Relaxed structures: amorphous SiO2/HfO2 with an oxide layer of 50% B and 50% Eu

Each slab has the added oxide between SiO2 below and HfO2 above. Learned potentials melted, quenched and relaxed it. DFT then relaxed only its middle, for up to 12 steps.

A slab (B4Eu4Hf24O108Si24), relaxed in r2SCAN:
164
Lattice="10.5 0 0 0 10.5 0 0 0 29" pbc="T T F"
O 0.8 4.905 5.285
O 2.121 7.28 5.269
O 0.813 2.128 5.63
O 10.127 7.461 5.64
O 3.674 9.359 5.574
O 4.831 1.484 5.678
O 3.021 3.514 5.746
Si 0.868 6.426 5.853
O 6.137 9.443 5.909
Si 1.425 3.586 6.033
O 0.05 10.174 6.043
Si 3.241 7.932 6.241
Si 4.831 10.38 6.153
Si 4.372 2.923 6.434
O 5.405 4.219 6.419
O 4.287 6.705 6.425
Si 9.913 8.779 6.594
O 6.742 6.724 6.662
Si 0.687 0.964 6.78
O 8.355 8.876 6.824
Si 6.857 8.357 6.905
Si 5.452 5.758 7.032
O 2.126 0.716 7.523
O 1.055 6.288 7.471
O 1.073 3.748 7.609
O 4.603 10.493 7.745
O 2.691 8.242 7.758
O 10.264 1.556 8.004
O 4.023 2.496 7.977
O 0.096 8.623 8.056
Si 3.498 0.993 8.375
Si 1.317 7.613 8.361
O 6.269 8.581 8.391
O 5.309 5.519 8.639
Si 0.381 2.865 8.763
O 9.486 3.706 8.911
O 7.042 3.859 9.765
O 1.341 7.077 9.884
O 3.51 1.122 9.999
Si 5.677 4.708 9.998
Si 5.974 8.677 9.972
O 1.21 2.813 10.092
Si 8.587 4.257 10.069
O 8.829 5.885 10.099
O 4.405 3.761 10.376
O 4.565 7.974 10.472
O 6.041 10.207 10.507
O 7.303 8.041 10.627
Si 4.015 2.304 11.03
Si 8.568 7.187 11.04
O 6.12 5.691 11.236
O 9.846 8.207 11.17
Si 0.837 7.551 11.385
O 9.112 3.579 11.47
Eu 1.61 4.433 11.629
Si 6.344 0.573 11.84
O 5.389 1.873 11.764
Si 3.666 7.469 11.777
O 7.877 1.107 11.915
O 2.208 8.296 11.881
O 3.307 5.879 11.973
O 2.967 2.643 12.228
O 0.427 6.289 12.314
Si 8.994 2.205 12.427
B 6.869 5.747 12.422
O 8.11 6.475 12.472
O 10.441 1.607 12.71
O 4.585 7.875 13.049
O 5.821 10.25 13.149
O 6.533 5.116 13.519
O 8.374 2.928 13.739
O 1.014 4.107 13.833
Eu 4.463 4.725 13.929
Eu 1.673 1.992 14.04
Si 5.184 9.023 14.006
Eu 9.763 5.662 14.174
O 3.8 2.656 14.825
O 6.428 8.364 14.769
O 3.928 9.479 14.933
O 6.075 3.064 15.069
Si 7.716 2.878 15.208
O 0.291 7.449 15.221
B 4.976 2.22 15.35
O 1.983 0.205 15.721
O 4.58 5.754 15.728
O 8.197 6.542 15.802
O 7.951 1.452 15.916
O 8.522 4.073 15.935
B 3.046 9.869 15.893
Si 7.302 7.873 16.017
O 5.169 1.123 16.113
B 0.156 7.806 16.48
O 8.315 9.035 16.503
O 6.253 7.485 17.23
O 0.347 8.954 17.291
O 3.285 9.533 17.291
Hf 8.365 0.318 17.431
O 10.317 6.734 17.417
Hf 8.534 5.379 17.527
O 10.18 1.231 17.604
Hf 4.753 5.793 17.623
O 2.962 6.89 17.647
O 3.085 4.371 17.66
O 6.594 4.711 17.719
O 3.048 1.545 17.785
O 10.318 4.271 17.766
Hf 1.432 0.376 17.885
Hf 4.781 0.457 17.947
O 6.57 10.089 18.045
Hf 1.472 5.577 18.128
O 8.077 1.97 18.779
O 8.309 7.08 18.94
O 5.096 2.01 19.113
Hf 10.011 2.807 19.098
Hf 3.13 8.221 19.144
Hf 10.075 8.152 19.14
Hf 6.635 8.336 19.084
Hf 3.132 3.031 19.153
Hf 6.613 3.344 19.202
O 4.92 7.19 19.271
O 1.292 1.896 19.365
O 1.318 7.073 19.516
O 1.466 9.649 19.526
O 8.63 9.608 19.48
O 4.821 4.441 19.603
O 8.447 4.366 19.564
O 4.658 9.669 19.601
O 1.502 4.374 19.682
O 3.143 3.226 21.227
O 6.64 3.228 21.229
O 10.142 3.223 21.231
O 3.142 8.474 21.243
O 6.641 8.476 21.243
O 10.142 8.472 21.242
O 3.143 0.501 21.43
O 6.645 0.501 21.433
O 10.143 0.495 21.435
O 3.142 5.753 21.428
O 6.648 5.753 21.433
O 10.145 5.751 21.429
Hf 1.393 4.638 21.713
Hf 4.894 4.641 21.713
Hf 8.395 4.638 21.716
Hf 1.394 9.886 21.727
Hf 4.893 9.888 21.727
Hf 8.392 9.886 21.729
Hf 3.144 1.977 22.812
Hf 6.644 1.976 22.814
Hf 10.144 1.972 22.815
Hf 3.144 7.219 22.822
Hf 6.645 7.221 22.824
Hf 10.145 7.219 22.822
O 1.394 0.828 23.245
O 4.894 0.83 23.243
O 8.394 0.827 23.248
O 1.396 3.267 23.184
O 4.89 3.269 23.184
O 8.389 3.265 23.186
O 1.393 6.072 23.244
O 4.893 6.074 23.242
O 8.399 6.072 23.247
O 1.394 8.514 23.198
O 4.892 8.514 23.198
O 8.389 8.513 23.2

A slab (B4Eu4Hf24O108Si24), relaxed in r2SCAN:
164
Lattice="10.5 0 0 0 10.5 0 0 0 29" pbc="T T F"
O 8.537 1.519 5.241
O 7.318 6.586 5.343
O 7.627 9.33 5.278
O 8.149 4.062 5.516
O 9.685 7.836 5.473
O 0.241 3.421 5.584
O 1.026 5.926 5.748
Si 9.214 2.897 5.901
O 5.529 4.662 5.888
Si 8.112 7.9 5.908
Si 7.677 0.293 5.972
O 2.837 4.144 6.136
Si 7.079 5.138 6.078
Si 0.442 7.311 6.326
O 6.146 0.677 6.406
Si 1.261 4.443 6.385
O 1.574 8.473 6.592
Si 4.309 4.074 6.814
O 4.557 2.524 7.126
O 8.451 0.153 7.39
O 9.367 2.627 7.498
O 7.882 7.853 7.529
Si 5.653 1.527 7.725
O 7.405 5.312 7.67
O 10.353 6.924 7.777
O 3.285 7.091 7.89
O 0.984 4.418 8.005
Si 2.449 8.462 7.976
O 4.376 4.827 8.248
Si 8.473 1.536 8.258
O 7.002 2.208 8.328
O 3.362 9.729 8.324
Si 7.291 6.694 8.518
O 5.745 7.101 8.666
Si 4.351 6.326 8.824
O 5.14 0.773 9.078
O 1.387 8.309 9.195
Si 10.414 7.424 9.306
Si 0.762 4.605 9.64
O 9.118 1.229 9.678
O 8.341 6.616 9.699
Si 3.965 10.354 9.669
O 9.656 8.707 10.015
O 0.429 6.105 10.132
O 10.078 3.609 10.16
O 3.981 6.522 10.412
O 2.938 0.78 10.528
O 1.999 4.163 10.644
O 4.431 9.16 10.674
Si 9.748 2.192 10.791
O 0.498 1.369 11.409
Si 3.89 7.801 11.383
Si 9.032 8.895 11.448
O 8.126 10.224 11.597
Si 2.038 1.179 11.8
O 2.34 7.998 11.843
O 8.616 2.307 11.973
O 8.078 7.803 12.109
Si 2.423 4.134 12.242
Eu 5.795 3.626 12.294
O 7.089 5.274 12.284
Si 7.724 1.017 12.441
O 3.933 4.613 12.433
O 10.331 9.003 12.488
O 6.213 1.447 12.554
O 2.546 2.48 12.582
O 4.75 7.684 12.79
Si 1.388 8.88 12.795
O 2.11 10.396 12.893
Si 7.83 6.467 12.974
O 1.438 4.853 13.318
B 5.703 8.039 13.705
O 9.132 6.128 13.826
O 8.3 0.577 13.984
O 6.771 7.242 14.113
O 1.597 8.306 14.303
O 5.632 9.238 14.399
O 5.752 3.706 14.604
Eu 0.491 6.197 14.714
Eu 3.473 9.578 14.837
O 9.891 2.205 14.878
B 9.017 1.183 14.979
B 4.888 4.122 15.392
Eu 7.783 9.103 15.425
O 1.841 2.485 15.614
Si 0.314 2.835 16.055
O 8.84 0.563 16.176
O 9.401 7.843 16.155
O 3.797 7.949 16.161
O 10.345 4.343 16.315
O 4.029 4.458 16.269
O 3.415 0.832 16.395
B 2.703 1.995 16.537
O 0.229 2.175 17.619
O 2.797 2.59 17.799
O 7.973 9.448 17.828
O 8.1 6.088 17.918
O 5.378 9.67 17.945
O 8.242 2.664 18.015
O 5.419 6.044 18.02
Hf 4.246 7.807 17.977
O 0.114 6.127 18.103
Hf 9.384 7.821 18.093
O 0.022 9.642 18.102
Hf 9.164 0.734 18.176
O 5.266 2.561 18.197
Hf 9.219 4.495 18.185
Hf 4.13 4.42 18.361
Hf 4.124 0.724 18.451
O 2.957 6.336 18.536
O 2.962 9.265 18.652
Hf 1.392 2.541 19.45
Hf 6.787 2.62 19.512
Hf 6.768 6.135 19.521
Hf 6.723 9.5 19.503
Hf 1.368 5.929 19.582
Hf 1.313 9.723 19.586
O 7.796 0.781 19.652
O 2.564 0.949 19.739
O 2.564 4.183 19.685
O 7.958 7.837 19.741
O 0.04 4.219 19.842
O 7.844 4.392 19.764
O 5.343 0.762 20.036
O 0.022 0.944 19.95
O 5.341 4.385 20.002
O 0.445 7.844 19.978
O 5.365 7.863 19.952
O 1.261 2.588 21.645
O 6.509 2.593 21.625
O 1.26 6.092 21.648
O 6.507 6.097 21.627
O 1.261 9.595 21.647
O 6.506 9.603 21.623
O 3.98 2.595 21.829
O 9.234 2.59 21.833
O 3.977 6.096 21.825
O 9.234 6.093 21.835
O 3.978 9.596 21.826
O 9.234 9.592 21.831
Hf 5.097 0.846 22.107
Hf 10.352 0.841 22.127
Hf 5.096 4.346 22.108
Hf 10.349 4.341 22.13
Hf 5.095 7.848 22.106
Hf 10.35 7.844 22.13
Hf 2.516 2.592 23.227
Hf 7.757 2.591 23.213
Hf 2.516 6.094 23.228
Hf 7.757 6.094 23.214
Hf 2.516 9.594 23.228
Hf 7.757 9.595 23.212
O 1.221 0.845 23.605
O 3.665 0.843 23.645
O 8.907 0.84 23.646
O 6.465 0.85 23.584
O 1.219 4.343 23.604
O 3.663 4.345 23.642
O 6.464 4.348 23.581
O 8.903 4.341 23.645
O 1.22 7.845 23.605
O 3.664 7.844 23.644
O 8.904 7.844 23.647
O 6.465 7.853 23.577

A slab (B4Eu4Hf24O108Si24), relaxed in r2SCAN:
164
Lattice="10.5 0 0 0 10.5 0 0 0 29" pbc="T T F"
O 0.289 7.352 5.311
O 8.168 8.371 5.31
O 5.524 9.154 5.441
O 7.539 0.433 5.469
O 8.546 5.795 5.519
O 2.95 8.216 5.516
O 7.878 3.098 5.845
Si 9.219 7.242 5.844
Si 7.068 9.426 5.911
O 3.415 0.221 6.171
O 9.895 1.526 6.238
O 10.325 4.081 6.216
Si 1.636 7.568 6.237
Si 4.06 9.236 6.17
Si 8.265 1.59 6.346
Si 8.732 4.411 6.338
O 1.94 2.366 6.364
Si 0.412 2.685 6.781
O 2.099 6.208 7.01
Si 2.875 1.327 7.215
O 1.203 8.597 7.427
O 9.375 7.399 7.461
O 7.112 9.356 7.543
O 4.313 8.902 7.722
O 7.849 1.303 7.925
O 4.19 2.051 7.861
O 8.316 4.594 7.881
Si 10.303 8.498 8.225
O 9.588 9.929 8.175
O 1.874 0.763 8.405
O 0.317 2.795 8.41
O 5.764 4.244 8.41
O 3.12 4.274 8.435
Si 2.657 5.803 8.485
Si 8.041 10.284 8.511
Si 4.426 3.384 8.764
O 3.954 6.67 8.941
Si 7.283 4.212 9.063
Si 4.388 8.208 9.178
Si 0.879 1.652 9.374
O 1.399 5.918 9.513
O 10.479 8.12 9.76
O 7.628 2.811 9.893
O 5.812 8.267 9.98
O 7.532 10.203 10.034
O 9.951 1.277 10.083
O 3.324 8.965 10.143
O 7.602 5.352 10.177
O 4.516 3.09 10.378
O 1.787 2.13 10.611
Si 0.635 6.886 10.562
Si 8.889 2.304 10.796
Si 6.448 9.416 10.984
O 9.443 3.737 11.381
Si 8.628 5.175 11.425
O 9.868 6.216 11.388
O 5.144 10.341 11.394
Si 3.697 9.574 11.603
O 1.622 7.366 11.706
Si 4.394 3.39 11.973
O 2.464 0.013 12.063
Si 1.996 1.548 12.108
O 8.657 1.434 12.166
O 3.865 4.913 12.243
O 7.187 8.946 12.338
O 3.237 2.437 12.672
O 5.863 3.264 12.684
O 7.686 5.261 12.736
O 3.958 8.457 12.714
O 0.501 1.642 12.862
B 9.676 1.133 13.039
B 2.886 5.415 13.042
O 1.626 4.929 13.215
O 9.98 8.525 13.208
Hf 0.798 7.145 13.524
Si 6.858 4.184 13.66
O 3.103 6.562 13.816
B 4.049 7.629 13.793
Hf 8.309 9.126 13.976
O 9.274 0.476 14.169
O 8.051 3.323 14.402
O 9.942 5.929 14.384
Eu 0.204 3.759 14.47
O 5.812 4.928 14.668
O 4.837 7.84 14.831
O 3.383 0.445 15.148
O 1.034 7.886 15.4
O 7.066 10.006 15.368
O 1.205 2.096 15.48
O 8.653 8.107 15.84
Eu 7.817 1.636 15.928
Si 2.7 1.694 15.904
O 3.584 3.085 15.989
Eu 4.811 9.549 16.148
Hf 10.119 6.617 16.24
Hf 4.872 4.553 16.349
O 0.715 4.837 16.482
O 6.349 3.282 16.671
Eu 1.247 9.422 17.063
O 2.536 0.914 17.403
O 3.193 5.829 17.412
Hf 7.835 9.258 17.35
O 9.467 0.062 17.464
O 6.499 0.475 17.502
O 3.154 8.29 17.478
O 8.946 5.683 17.611
O 6.027 5.606 17.721
O 6.054 8.368 17.655
O 8.771 2.65 17.761
B 3.51 7.069 18.023
O 0.111 7.736 17.955
Hf 7.514 4.215 18.092
Hf 1.669 4.489 18.218
O 3.246 3.384 18.782
O 0.734 2.761 18.889
Hf 9.69 1.353 19.07
Hf 6.209 7.037 19.123
O 8.088 8.13 19.068
O 4.235 6.989 19.205
Hf 6.109 1.323 19.286
Hf 2.5 1.637 19.283
O 6.484 3.176 19.346
Hf 9.522 6.711 19.289
O 0.848 0.283 19.638
O 0.712 5.518 19.634
O 4.272 0.597 19.704
O 7.888 0.494 19.76
O 7.754 5.592 19.765
O 2.547 1.565 21.377
O 6.043 1.562 21.375
O 9.546 1.56 21.375
O 2.539 6.813 21.371
O 6.046 6.811 21.373
O 9.548 6.811 21.373
O 2.544 4.287 21.566
O 6.046 4.285 21.567
O 9.546 4.282 21.562
O 2.546 9.539 21.567
O 6.045 9.535 21.565
O 9.546 9.535 21.564
Hf 0.796 0.155 21.858
Hf 4.296 0.156 21.859
Hf 7.796 0.153 21.857
Hf 0.794 5.405 21.855
Hf 4.295 5.403 21.854
Hf 7.797 5.402 21.855
Hf 2.545 2.82 22.959
Hf 6.045 2.818 22.958
Hf 9.546 2.818 22.957
Hf 2.544 8.067 22.955
Hf 6.045 8.068 22.955
Hf 9.546 8.067 22.956
O 0.796 1.527 23.33
O 4.296 1.528 23.332
O 7.795 1.526 23.327
O 0.795 6.776 23.329
O 4.291 6.778 23.322
O 7.797 6.776 23.325
O 0.793 3.969 23.384
O 4.295 3.969 23.384
O 7.797 3.968 23.385
O 0.794 9.218 23.385
O 4.296 9.218 23.384
O 7.794 9.217 23.384

A slab (B4Eu4Hf24O108Si24), relaxed in r2SCAN:
164
Lattice="10.5 0 0 0 10.5 0 0 0 29" pbc="T T F"
O 8.62 4.161 5.209
O 5.714 4.137 5.401
O 0.747 5.16 5.366
O 2.702 7.331 5.494
O 5.277 7.773 5.68
O 3.892 2.138 5.828
O 7.341 6.293 5.818
Si 7.195 4.681 5.879
Si 10.064 4.243 6.028
O 3.81 9.864 6.006
O 3.202 4.806 6.117
Si 2.022 5.938 6.083
Si 3.845 8.242 6.248
Si 4.367 3.67 6.251
O 0.061 2.708 6.377
Si 6.628 7.547 6.534
O 7.486 8.92 6.466
O 9.301 0.423 6.647
Si 3.911 0.792 6.786
Si 8.727 9.537 7.298
O 7.202 4.192 7.417
O 9.757 8.275 7.38
Si 9.943 1.676 7.501
O 9.688 4.899 7.479
O 1.394 6.51 7.466
O 2.667 0.768 7.797
O 5.21 1.019 7.782
O 4.679 3.568 7.841
O 3.847 7.892 7.852
O 6.277 7.185 8.101
Si 0.535 7.675 8.186
Si 8.517 4.153 8.336
O 1.433 8.998 8.43
O 8.979 2.593 8.453
O 0.371 0.977 8.633
O 8.257 10.079 8.748
Si 1.675 0.043 8.834
Si 5.148 2.332 8.769
Si 4.896 7.31 8.959
O 0.042 7.093 9.611
O 6.397 2.699 9.761
O 3.994 1.978 9.869
O 8.231 4.422 9.861
O 4.428 6.062 9.88
O 4.857 8.572 9.985
Si 8.052 0.015 10.306
O 2.178 0.116 10.345
O 6.464 10.491 10.526
O 8.473 1.533 10.748
Si 7.751 3.019 10.66
Si 3.252 1.126 11.005
O 2.099 6.396 11.089
Si 0.502 6.522 11.056
Si 5.367 9.541 11.141
O 8.645 9.267 11.177
Si 3.62 5.878 11.315
O 10.258 5.129 11.375
O 4.28 0.091 11.795
O 3.727 4.359 11.806
O 8.096 6.558 11.863
O 2.559 2.052 12.083
O 7.954 3.782 12.117
O 10.415 7.621 12.189
Si 8.774 8.008 12.168
Si 8.899 5.139 12.334
O 5.759 8.599 12.405
O 4.211 6.796 12.514
Si 3.08 3.341 12.938
B 4.696 7.934 13.025
O 7.206 0.351 13.425
O 8.395 8.427 13.714
O 1.938 4.022 13.777
O 9.463 5.363 13.824
O 4.302 2.713 13.887
O 0.085 1.735 14.09
O 4.219 8.619 14.105
Eu 5.181 0.407 14.325
Si 7.969 9.914 14.467
Eu 10.392 7.394 14.749
O 1.916 8.121 14.705
B 2.991 8.869 14.844
O 9.497 10.223 14.973
B 10.177 0.983 15.076
Eu 0.344 3.68 15.245
O 8.491 3.18 15.329
B 7.426 3.792 15.469
O 3.178 10.023 15.557
O 6.321 4.421 15.658
O 6.887 9.789 15.693
Hf 4.329 3.275 15.874
O 3.243 4.935 16.053
O 5.609 1.571 16.212
O 0.032 5.905 16.217
O 10.376 1.409 16.401
O 2.935 2.048 16.47
Hf 3.001 0.336 17.481
Hf 6.37 0.294 17.636
O 8.412 7.137 17.628
O 4.825 9.48 17.645
O 1.202 9.488 17.684
O 4.798 4.02 17.816
O 1.09 4.129 17.766
O 8.42 4.487 17.878
Hf 2.968 5.289 17.93
Eu 6.512 5.768 17.873
O 8.334 10.071 17.955
Hf 10.222 0.372 18.089
Hf 10.024 5.807 18.115
O 4.344 6.7 18.368
O 1.572 6.641 18.466
O 1.624 1.248 18.723
O 4.398 1.197 18.701
O 6.824 1.996 18.782
O 9.778 1.968 19.21
Hf 4.887 8.396 19.349
Hf 8.266 8.396 19.255
Hf 4.989 2.898 19.405
Hf 1.106 3.026 19.385
Hf 8.263 3.251 19.39
Hf 1.191 8.359 19.384
O 6.607 7.26 19.493
O 9.94 7.234 19.591
O 3.011 4.027 19.722
O 3.022 9.247 19.804
O 6.474 9.738 19.762
O 6.515 4.343 19.866
O 10.051 4.428 19.886
O 10.099 9.689 19.852
O 1.271 3.166 21.483
O 4.77 3.171 21.481
O 8.278 3.166 21.483
O 1.275 8.415 21.491
O 4.774 8.42 21.489
O 8.283 8.415 21.492
O 1.27 0.443 21.686
O 4.772 0.445 21.681
O 8.275 0.442 21.685
O 1.273 5.694 21.684
O 4.774 5.698 21.676
O 8.275 5.694 21.681
Hf 3.024 4.583 21.965
Hf 6.523 4.584 21.964
Hf 10.024 4.581 21.969
Hf 3.021 9.832 21.974
Hf 6.522 9.832 21.973
Hf 10.024 9.829 21.977
Hf 1.271 1.921 23.071
Hf 4.771 1.921 23.065
Hf 8.272 1.918 23.069
Hf 1.274 7.166 23.076
Hf 4.775 7.168 23.071
Hf 8.277 7.165 23.075
O 3.021 3.216 23.44
O 6.52 3.215 23.435
O 10.022 3.214 23.445
O 3.022 8.464 23.447
O 6.525 8.463 23.445
O 3.022 0.775 23.496
O 6.52 0.775 23.494
O 10.02 0.773 23.499
O 3.027 6.021 23.493
O 6.524 6.021 23.492
O 10.023 6.019 23.497
O 10.027 8.462 23.454

A slab (B4Eu4Hf24O108Si24), relaxed in r2SCAN:
164
Lattice="10.5 0 0 0 10.5 0 0 0 29" pbc="T T F"
O 3.919 6.022 5.348
O 6.755 5.609 5.358
O 9.316 6.219 5.365
O 10.026 8.776 5.364
O 8.464 3.611 5.532
O 1.366 6.71 5.531
O 8.96 0.891 5.747
Si 8.218 5.173 5.931
Si 10.4 7.28 5.932
O 2.693 2.35 6.045
Si 5.292 5.45 6.032
O 5.055 3.831 6.099
O 0.951 0.298 6.212
Si 9.948 10.167 6.215
Si 2.692 6.386 6.382
Si 8.991 2.382 6.451
O 4.995 1.237 6.739
Si 4.161 2.634 6.717
O 0.071 2.704 6.724
Si 1.38 1.749 6.81
O 3.12 7.67 7.276
O 5.401 6.365 7.398
O 5.299 9.043 7.351
O 2.547 5.173 7.476
O 8.339 5.241 7.55
O 10.437 7.407 7.563
O 9.418 9.768 7.713
O 8.08 2.36 7.805
Si 5.199 0.071 7.866
Si 4.609 7.704 7.934
O 3.86 3.095 8.239
O 1.715 1.569 8.374
O 6.625 0.3 8.573
Si 9.597 8.398 8.563
O 3.906 0.121 8.844
Si 3.162 4.442 8.803
O 8.208 7.57 8.832
Si 8.342 5.941 8.991
Si 7.391 1.635 9.06
Si 2.759 1.032 9.531
O 4.421 5.159 9.536
O 4.496 7.866 9.532
O 6.118 2.507 9.55
O 7.041 5.382 9.8
O 2.037 4.443 9.971
O 9.575 5.617 9.992
O 10.276 8.71 9.959
O 8.489 1.449 10.222
O 1.86 0.057 10.467
O 3.564 2.094 10.504
Si 5.669 5.17 10.587
Si 5.152 2.364 10.851
Si 4.203 7.465 11.063
O 2.777 6.701 11.268
Si 2.13 5.205 11.415
O 5.493 3.837 11.509
Si 9.876 8.789 11.526
Si 9.641 5.753 11.631
O 5.386 6.462 11.552
Si 8.981 1.108 11.737
O 5.6 1.192 11.838
B 1.637 10.219 11.751
O 8.792 9.952 11.856
O 0.666 5.37 12.05
O 9.394 7.331 12.022
O 4.219 8.804 11.977
O 0.004 1.424 12.118
O 0.793 9.238 12.2
O 8.641 4.779 12.408
O 3.018 4.346 12.465
O 2.523 0.157 12.779
O 8.01 1.904 12.82
Si 3.671 9.584 13.275
Hf 6.159 1.287 13.725
Si 3.409 3.769 13.926
O 4.581 2.671 14.082
Hf 8.331 3.748 14.095
Eu 0.854 1.382 14.202
O 4.701 10.397 14.211
O 3.094 8.493 14.341
O 7.345 10.214 14.446
O 2.062 3.305 14.674
O 4.029 5.014 14.835
B 8.567 10.26 14.753
O 9.905 2.925 14.877
O 6.962 5.081 15.036
O 9.782 10.363 15.041
O 6.985 2.514 15.085
O 9.193 5.434 15.219
Hf 3.483 6.848 15.357
B 7.936 5.951 15.553
O 1.886 0.487 16.014
Eu 0.551 4.438 16.078
O 1.769 6.502 16.119
Eu 5.521 3.789 16.234
O 7.612 7.034 16.278
Eu 3.914 9.961 16.433
O 4.475 7.733 16.692
O 6.059 9.574 16.936
O 5.166 1.744 17.442
O 5.548 5.579 17.61
Hf 0.94 0.01 17.688
O 0.668 2.411 17.716
O 10.257 8.876 17.665
O 10.453 5.693 17.778
Hf 6.456 7.643 17.812
O 8.539 1.217 17.942
O 2.305 9.104 17.86
Hf 1.26 7.272 18.01
Hf 6.742 0.488 18.092
B 1.997 2.474 18.147
O 2.924 3.45 18.057
O 2.456 1.254 18.709
O 8.304 3.775 18.936
O 2.682 6.319 18.855
O 7.401 9.313 18.939
O 8.161 7.02 18.966
Hf 4.272 2.1 19.297
Hf 9.598 2.294 19.279
Hf 9.299 5.418 19.345
Hf 4.434 5.665 19.279
Hf 9.223 8.806 19.375
O 10.443 0.27 19.63
O 5.57 0.648 19.741
O 5.488 7.266 19.663
O 5.174 3.792 19.768
O 0.149 7.329 19.798
O 0.207 3.875 19.868
O 4.192 2.086 21.42
O 9.442 2.091 21.418
O 4.196 5.586 21.42
O 9.445 5.592 21.419
O 4.198 9.092 21.423
O 9.449 9.084 21.421
O 1.467 2.085 21.613
O 6.716 2.087 21.617
O 1.471 5.586 21.616
O 6.72 5.588 21.614
O 1.476 9.085 21.614
O 6.723 9.085 21.616
Hf 0.355 0.334 21.901
Hf 5.603 0.335 21.905
Hf 0.353 3.837 21.901
Hf 5.602 3.837 21.904
Hf 0.355 7.337 21.904
Hf 5.606 7.336 21.905
Hf 2.938 2.085 23.003
Hf 8.187 2.087 23.002
Hf 2.938 5.584 23.004
Hf 8.19 5.587 23.004
Hf 2.941 9.085 23.006
Hf 8.192 9.085 23.004
O 1.791 0.334 23.43
O 4.233 0.337 23.378
O 7.041 0.335 23.431
O 9.482 0.338 23.368
O 1.789 3.834 23.43
O 4.229 3.836 23.372
O 7.039 3.838 23.431
O 9.48 3.839 23.37
O 1.792 7.336 23.434
O 4.233 7.334 23.373
O 7.043 7.336 23.433
O 9.483 7.336 23.376

A slab (B4Eu4Hf24O108Si24), relaxed in r2SCAN:
164
Lattice="10.5 0 0 0 10.5 0 0 0 29" pbc="T T F"
O 10.09 9.16 5.244
O 9.346 1.275 5.328
O 10.116 6.56 5.314
O 9.196 4.045 5.46
O 2.081 8.043 5.553
Si 0.441 7.893 5.825
O 7.469 5.895 5.994
Si 9.2 10.285 6.02
Si 9.087 5.543 6.105
O 4.703 9.292 6.144
O 7.614 9.796 6.116
Si 9.341 2.633 6.249
O 5.853 1.203 6.31
O 4.55 5.86 6.301
Si 3.198 8.731 6.626
Si 6.062 10.117 6.655
O 5.995 3.833 6.771
Si 6.083 5.442 6.767
O 8.076 2.392 7.229
O 0.166 2.857 7.151
O 2.293 9.936 7.22
Si 6.465 2.39 7.253
O 10.027 10.475 7.425
Si 3.392 6.002 7.502
O 0.282 7.858 7.467
O 1.754 5.787 7.568
O 9.614 5.577 7.682
O 3.493 7.612 7.779
Si 1.002 10.329 8.12
O 6.267 6.156 8.21
Si 0.398 6.431 8.277
O 6.15 9.936 8.272
O 3.85 4.76 8.472
O 1.461 1.271 8.701
Si 0.568 2.601 8.693
O 6.029 2.026 8.771
O 1.566 3.679 9.29
Si 6.272 0.575 9.418
O 1.128 9.404 9.456
O 9.768 2.362 9.635
Si 6.261 7.012 9.591
O 0.382 6.404 9.824
Si 2.969 4.263 9.851
O 7.76 0.602 9.995
O 4.866 7.145 10.348
O 7.493 7.648 10.282
O 5.167 0.184 10.477
Si 9.043 1.332 10.637
O 3.911 3.186 10.66
O 2.452 5.402 10.858
O 9.885 0 11.01
Si 0.713 9.491 11.002
Si 1.212 6.57 11.227
O 2.416 7.716 11.376
O 0.067 8.098 11.5
Si 3.988 7.559 11.735
O 6.315 3.214 11.805
O 8.68 2.105 11.992
Si 4.726 2.854 12.047
Si 5.263 10.382 12.073
O 1.641 10.184 12.15
Eu 8.474 8.836 12.266
O 4.409 9.019 12.289
O 0.408 5.807 12.435
Si 7.729 3.243 12.639
O 8.509 4.654 12.584
O 6.742 10.129 12.587
O 4.603 1.298 12.655
O 4.282 6.419 12.808
O 4.124 3.765 13.208
Si 9.544 5.725 13.302
B 1.068 10.275 13.4
O 8.554 7.018 13.513
O 10.246 9.922 13.682
Si 4.061 5.231 13.929
O 7.398 3.015 14.197
O 1.69 0.394 14.446
O 2.575 5.271 14.555
O 9.917 5.341 14.834
O 5.301 5.374 14.928
O 8.28 0.923 14.966
O 10.462 2.722 14.985
B 7.431 1.961 15.115
Hf 10.22 0.848 15.285
Hf 1.131 4.25 15.432
Eu 7.317 5.95 15.4
O 3.563 8.475 15.601
Eu 3.576 0.692 15.698
O 6 7.988 15.661
B 4.681 7.801 15.948
O 2.404 2.718 16.029
O 6.569 2.079 16.153
O 10.36 0.161 17.1
O 2.26 10.381 17.246
O 7.493 4.606 17.255
O 1.31 4.773 17.35
O 4.539 7.142 17.268
O 7.938 7.133 17.275
O 4.364 1.896 17.497
O 1.177 7.542 17.488
O 4.752 9.738 17.537
O 7.793 9.79 17.524
Eu 9.693 8.489 17.602
O 4.46 4.363 17.677
Hf 2.913 8.462 17.696
Hf 6.117 3.153 17.765
Hf 6.352 8.445 17.797
Hf 2.736 3.169 17.971
O 8.761 2.241 18.539
O 0.624 2.459 18.502
B 9.875 2.989 18.758
Hf 1.125 0.467 18.87
Hf 7.968 5.722 18.912
Hf 1.119 5.979 18.975
Hf 4.496 0.541 19.06
Hf 7.94 0.499 19.079
O 6.251 1.653 19.134
Hf 4.549 5.801 19.065
O 9.748 6.777 19.126
O 6.288 6.929 19.184
O 2.907 6.993 19.209
O 2.769 1.655 19.345
O 9.761 4.249 19.352
O 6.302 4.406 19.518
O 2.724 4.52 19.54
O 2.757 9.61 19.494
O 9.82 9.891 19.474
O 6.282 9.648 19.554
O 1.026 0.35 21.142
O 4.537 0.345 21.146
O 8.037 0.349 21.144
O 1.021 5.598 21.139
O 4.537 5.594 21.141
O 8.025 5.6 21.142
O 1.026 3.074 21.333
O 4.529 3.068 21.331
O 8.027 3.073 21.335
O 1.032 8.324 21.329
O 4.534 8.321 21.334
O 8.033 8.323 21.339
Hf 2.778 4.188 21.62
Hf 6.278 4.191 21.625
Hf 9.776 4.192 21.623
Hf 2.783 9.44 21.626
Hf 6.285 9.44 21.628
Hf 9.782 9.444 21.626
Hf 1.027 1.607 22.724
Hf 4.53 1.607 22.726
Hf 8.029 1.607 22.725
Hf 1.029 6.858 22.719
Hf 4.531 6.854 22.723
Hf 8.031 6.854 22.727
O 2.78 0.315 23.093
O 6.286 0.316 23.097
O 9.782 0.316 23.1
O 2.779 5.565 23.085
O 6.28 5.565 23.099
O 9.776 5.566 23.095
O 2.779 2.756 23.151
O 6.276 2.758 23.154
O 9.777 2.759 23.152
O 2.78 8.005 23.151
O 6.28 8.006 23.156
O 9.785 8.007 23.152
